Relaxed surfaces of CsSc10Te12 (P-3)

Miller indices refer to the conventional cell with roughly a = 7.3 Å, c = 43.3 Å. A slab's termination, or an adsorbate's site, needn't be the most stable one. Unless it was free, the lattice is the bulk crystal's, which may come from another functional.

A (0001) slab with Sc10Te12 beyond the crystal's formula (Cs5Sc60Te72), relaxed in r2SCAN:
137
Lattice="7.2946 0 0 -3.6473 6.3173 0 0 0 101.6877" pbc="T T F"
Cs 0 4.212 8.393
Te 2.416 0.027 11.03
Te 6.063 2.079 11.03
Te 2.463 4.212 11.03
Sc 0 0 12.596
Sc 3.647 2.106 12.595
Sc 0 4.212 12.591
Te 1.211 2.114 14.376
Te -2.422 4.211 14.376
Te 1.211 6.309 14.376
Sc 0 0 16.084
Sc 3.647 2.106 16.085
Sc 0 4.212 16.072
Te -1.202 2.128 17.761
Te 2.405 4.213 17.761
Te -1.204 6.294 17.761
Sc 0 0 19.41
Sc 3.647 2.106 19.402
Te 1.208 2.128 21.083
Te -2.409 4.207 21.083
Te 1.201 6.3 21.083
Sc 0 0 22.737
Sc 3.647 2.106 22.756
Sc 0 4.212 22.765
Te -1.203 2.106 24.458
Te 2.425 4.223 24.458
Te -1.222 6.307 24.458
Sc 0 0 26.151
Sc 3.647 2.106 26.159
Sc 0 4.212 26.177
Te 4.888 0.005 27.833
Te 1.208 2.081 27.833
Te 4.846 4.231 27.833
Sc 3.647 2.106 29.503
Sc 0 4.212 29.49
Te -1.199 2.086 31.159
Te 2.44 4.236 31.159
Te -1.241 6.312 31.159
Sc 0 0 32.842
Sc 3.647 2.106 32.813
Sc 0 4.212 32.833
Te 4.869 0.011 34.534
Te 1.222 2.095 34.534
Te 4.85 4.211 34.534
Sc 3.647 2.106 36.229
Sc 0 4.212 36.236
Sc 0 0 36.254
Te 2.447 0.018 37.91
Te 6.056 2.11 37.91
Te 2.44 4.189 37.91
Sc 0 0 39.579
Sc 0 4.212 39.587
Te 4.852 0.022 41.232
Te 1.241 2.104 41.232
Te 4.849 4.191 41.232
Sc 0 0 42.912
Sc 3.647 2.106 42.921
Sc 0 4.212 42.91
Te 2.436 0.007 44.609
Te 6.07 2.106 44.609
Te 2.436 4.204 44.609
Sc 0 0 46.34
Sc 0 4.212 46.34
Sc 3.647 2.106 46.353
Te 1.212 2.106 47.953
Te -2.429 4.215 47.953
Te 1.217 6.314 47.953
Cs 0 0 50.844
Cs 3.647 2.106 50.836
Cs 0 4.212 50.852
Te 2.43 0.004 53.734
Te 6.076 2.103 53.734
Te 2.436 4.211 53.734
Sc 0 0 55.348
Sc 3.647 2.106 55.348
Sc 0 4.212 55.335
Te 1.212 2.113 57.078
Te -2.423 4.212 57.078
Te 1.211 6.31 57.078
Sc 0 0 58.776
Sc 3.647 2.106 58.777
Sc 0 4.212 58.767
Te -1.202 2.127 60.456
Te 2.407 4.213 60.456
Te -1.204 6.295 60.456
Sc 0 0 62.109
Sc 3.647 2.106 62.101
Te 1.208 2.128 63.778
Te -2.408 4.208 63.778
Te 1.201 6.299 63.778
Sc 0 0 65.434
Sc 3.647 2.106 65.452
Sc 0 4.212 65.459
Te -1.203 2.106 67.153
Te 2.425 4.222 67.153
Te -1.222 6.306 67.153
Sc 0 0 68.846
Sc 3.647 2.106 68.855
Sc 0 4.212 68.874
Te 4.889 0.005 70.529
Te 1.207 2.081 70.529
Te 4.846 4.231 70.529
Sc 3.647 2.106 72.198
Sc 0 4.212 72.184
Te -1.199 2.087 73.854
Te 2.44 4.236 73.854
Te -1.241 6.312 73.854
Sc 0 0 75.537
Sc 3.647 2.106 75.51
Sc 0 4.212 75.529
Te 4.87 0.011 77.23
Te 1.222 2.095 77.23
Te 4.85 4.212 77.23
Sc 3.647 2.106 78.923
Sc 0 4.212 78.931
Sc 0 0 78.95
Te 2.446 0.018 80.605
Te 6.056 2.11 80.605
Te 2.439 4.19 80.605
Sc 0 0 82.278
Sc 0 4.212 82.285
Te 4.851 0.023 83.927
Te 1.242 2.104 83.927
Te 4.849 4.19 83.927
Sc 0 0 85.604
Sc 3.647 2.106 85.615
Sc 0 4.212 85.602
Te 2.437 0.008 87.312
Te 6.069 2.106 87.312
Te 2.436 4.203 87.312
Sc 0 0 89.092
Sc 3.647 2.106 89.097
Sc 0 4.212 89.093
Te 1.184 2.106 90.658
Te -2.416 4.239 90.658
Te 1.231 6.29 90.658
Cs 3.647 2.106 93.295
